Relaxed crystal structures

Zn17MnW18N36 (P-3m1), relaxed in r2SCAN:
{"group": "P-3m1", "cell": {"a": 8.715, "c": 10.778}, "sites": [["Zn", "1a", 0, 0, 0], ["Zn", "2d", "1/3", "2/3", 0], ["Zn", "2d", "1/3", "2/3", 0.5004], ["Zn", "6g", 0.3333, 0, 0], ["Zn", "6h", 0.3341, 0, 0.5], ["Mn", "1b", 0, 0, 0.5], ["W", "6i", 0.1111, 0.8889, 0.25], ["W", "6i", 0.2223, 0.7777, 0.7507], ["W", "6i", 0.4444, 0.5556, 0.2499], ["N", "6i", 0.111, 0.889, 0.8707], ["N", "6i", 0.1124, 0.8876, 0.6304], ["N", "6i", 0.2222, 0.7778, 0.1295], ["N", "6i", 0.2223, 0.7777, 0.3704], ["N", "6i", 0.4444, 0.5556, 0.6299], ["N", "6i", 0.4446, 0.5554, 0.871]]}

Zn18NiW17N36 (P3m1), relaxed in r2SCAN:
{"group": "P3m1", "cell": {"a": 8.722, "c": 10.76}, "sites": [["Zn", "3d", 0.1061, 0.8939, 0], ["Zn", "3d", 0.1113, 0.8887, 0.4896], ["Zn", "3d", 0.4444, 0.5556, 0.4889], ["Zn", "3d", 0.4449, 0.5551, 0.9886], ["Zn", "3d", 0.7778, 0.2222, 0.492], ["Zn", "3d", 0.778, 0.222, 0.9857], ["Ni", "1a", 0, 0, 0.2818], ["W", "1b", "1/3", "2/3", 0.24], ["W", "1c", "2/3", "1/3", 0.2401], ["W", "3d", 0.2221, 0.7779, 0.7392], ["W", "3d", 0.5552, 0.4448, 0.7393], ["W", "3d", 0.8889, 0.1111, 0.74], ["W", "6e", 0.3345, 0.0043, 0.2384], ["N", "1a", 0, 0, 0.6186], ["N", "1a", 0, 0, 0.8599], ["N", "1b", "1/3", "2/3", 0.6179], ["N", "1b", "1/3", "2/3", 0.8598], ["N", "1c", "2/3", "1/3", 0.6184], ["N", "1c", "2/3", "1/3", 0.8611], ["N", "3d", 0.2214, 0.7786, 0.1203], ["N", "3d", 0.2206, 0.7794, 0.3586], ["N", "3d", 0.5548, 0.4452, 0.1226], ["N", "3d", 0.5549, 0.4451, 0.3589], ["N", "3d", 0.8785, 0.1215, 0.1123], ["N", "3d", 0.8834, 0.1166, 0.3612], ["N", "6e", 0.0002, 0.3335, 0.6189], ["N", "6e", 0.0017, 0.3347, 0.8591]]}

Zn17VW18N36 (P-3m1), relaxed in r2SCAN:
{"group": "P-3m1", "cell": {"a": 8.71, "c": 10.779}, "sites": [["Zn", "1a", 0, 0, 0], ["Zn", "2d", "1/3", "2/3", 0.0001], ["Zn", "2d", "1/3", "2/3", 0.5001], ["Zn", "6g", 0.3334, 0, 0], ["Zn", "6h", 0.3336, 0, 0.5], ["V", "1b", 0, 0, 0.5], ["W", "6i", 0.1112, 0.8888, 0.7504], ["W", "6i", 0.2221, 0.7779, 0.2501], ["W", "6i", 0.4444, 0.5556, 0.7499], ["N", "6i", 0.1112, 0.8888, 0.1291], ["N", "6i", 0.1112, 0.8888, 0.3694], ["N", "6i", 0.2221, 0.7779, 0.6293], ["N", "6i", 0.2223, 0.7777, 0.8706], ["N", "6i", 0.4444, 0.5556, 0.1296], ["N", "6i", 0.4445, 0.5555, 0.3706]]}

Zn17CoW18N36 (P-3m1), relaxed in r2SCAN:
{"group": "P-3m1", "cell": {"a": 8.71, "c": 10.764}, "sites": [["Zn", "1a", 0, 0, 0], ["Zn", "2d", "1/3", "2/3", 0.0001], ["Zn", "2d", "1/3", "2/3", 0.5001], ["Zn", "6g", 0.3333, 0, 0], ["Zn", "6h", 0.3324, 0, 0.5], ["Co", "1b", 0, 0, 0.5], ["W", "6i", 0.111, 0.889, 0.2502], ["W", "6i", 0.2222, 0.7778, 0.7499], ["W", "6i", 0.4445, 0.5555, 0.2501], ["N", "6i", 0.111, 0.889, 0.6296], ["N", "6i", 0.1111, 0.8889, 0.8705], ["N", "6i", 0.2222, 0.7778, 0.1296], ["N", "6i", 0.2222, 0.7778, 0.3707], ["N", "6i", 0.4444, 0.5556, 0.6293], ["N", "6i", 0.4444, 0.5556, 0.8705]]}

Zn17FeW18N36 (C2/m), relaxed in r2SCAN:
{"group": "C2/m", "cell": {"a": 15.08, "b": 8.715, "c": 10.773, "beta": 90.42}, "sites": [["Zn", "2a", 0, 0, 0], ["Zn", "4g", 0, 0.3333, 0], ["Zn", "4h", 0, 0.3318, 0.5], ["Zn", "4i", 0.3333, 0, 0], ["Zn", "4i", 0.3337, 0, 0.5001], ["Zn", "8j", 0.1668, 0.1668, 0.4994], ["Zn", "8j", 0.1667, 0.1666, 0.9998], ["Fe", "2c", 0, 0, 0.5], ["W", "4i", 0.1125, 0, 0.2494], ["W", "4i", 0.2207, 0, 0.7497], ["W", "4i", 0.4456, 0, 0.2501], ["W", "8j", 0.054, 0.1668, 0.7497], ["W", "8j", 0.1125, 0.3335, 0.2495], ["W", "8j", 0.2209, 0.3333, 0.75], ["N", "4i", 0.1088, 0, 0.6285], ["N", "4i", 0.1102, 0, 0.8701], ["N", "4i", 0.223, 0, 0.1292], ["N", "4i", 0.224, 0, 0.3705], ["N", "4i", 0.4427, 0, 0.6297], ["N", "4i", 0.4439, 0, 0.8708], ["N", "8j", 0.0563, 0.1668, 0.129], ["N", "8j", 0.0583, 0.1673, 0.3692], ["N", "8j", 0.1093, 0.3333, 0.6294], ["N", "8j", 0.1104, 0.3332, 0.8704], ["N", "8j", 0.2232, 0.3336, 0.1294], ["N", "8j", 0.2241, 0.3334, 0.3705]]}

Zn17CrW18N36 (C2/m), relaxed in r2SCAN:
{"group": "C2/m", "cell": {"a": 15.113, "b": 8.7, "c": 10.777, "beta": 90.65}, "sites": [["Zn", "2a", 0, 0, 0], ["Zn", "4g", 0, 0.3333, 0], ["Zn", "4h", 0, 0.3341, 0.5], ["Zn", "4i", 0.3334, 0, 0], ["Zn", "4i", 0.3331, 0, 0.4999], ["Zn", "8j", 0.167, 0.1663, 0.4993], ["Zn", "8j", 0.1666, 0.1669, 0.9996], ["Cr", "2c", 0, 0, 0.5], ["W", "4i", 0.1091, 0, 0.7499], ["W", "4i", 0.2249, 0, 0.2483], ["W", "4i", 0.4425, 0, 0.7499], ["W", "8j", 0.058, 0.1663, 0.2498], ["W", "8j", 0.1089, 0.3329, 0.7496], ["W", "8j", 0.2242, 0.3334, 0.2498], ["N", "4i", 0.1126, 0, 0.1284], ["N", "4i", 0.1167, 0, 0.368], ["N", "4i", 0.2195, 0, 0.6296], ["N", "4i", 0.2212, 0, 0.8705], ["N", "4i", 0.4455, 0, 0.1299], ["N", "4i", 0.4474, 0, 0.3707], ["N", "8j", 0.0519, 0.1651, 0.6288], ["N", "8j", 0.0542, 0.1665, 0.8702], ["N", "8j", 0.1121, 0.3334, 0.1295], ["N", "8j", 0.114, 0.3332, 0.3705], ["N", "8j", 0.2192, 0.3334, 0.6299], ["N", "8j", 0.2204, 0.3325, 0.871]]}

Zn18W17MoN36 (P-6m2), relaxed in r2SCAN:
{"group": "P-6m2", "cell": {"a": 8.712, "c": 10.763}, "sites": [["Zn", "6n", 0.1111, 0.8889, 0.25], ["Zn", "6n", 0.4445, 0.5555, 0.2504], ["Zn", "6n", 0.7774, 0.2226, 0.2493], ["W", "1a", 0, 0, 0], ["W", "1c", "1/3", "2/3", 0], ["W", "3k", 0.2222, 0.7778, 0.5], ["W", "3k", 0.5556, 0.4444, 0.5], ["W", "3k", 0.8889, 0.1111, 0.5], ["W", "6l", 0.0001, 0.334, 0], ["Mo", "1e", "2/3", "1/3", 0], ["N", "2g", 0, 0, 0.3794], ["N", "2h", "1/3", "2/3", 0.3793], ["N", "2i", "2/3", "1/3", 0.3793], ["N", "6n", 0.2222, 0.7778, 0.1204], ["N", "6n", 0.5545, 0.4455, 0.1208], ["N", "6n", 0.8887, 0.1113, 0.1204], ["N", "12o", 0.3333, 0, 0.3794]]}
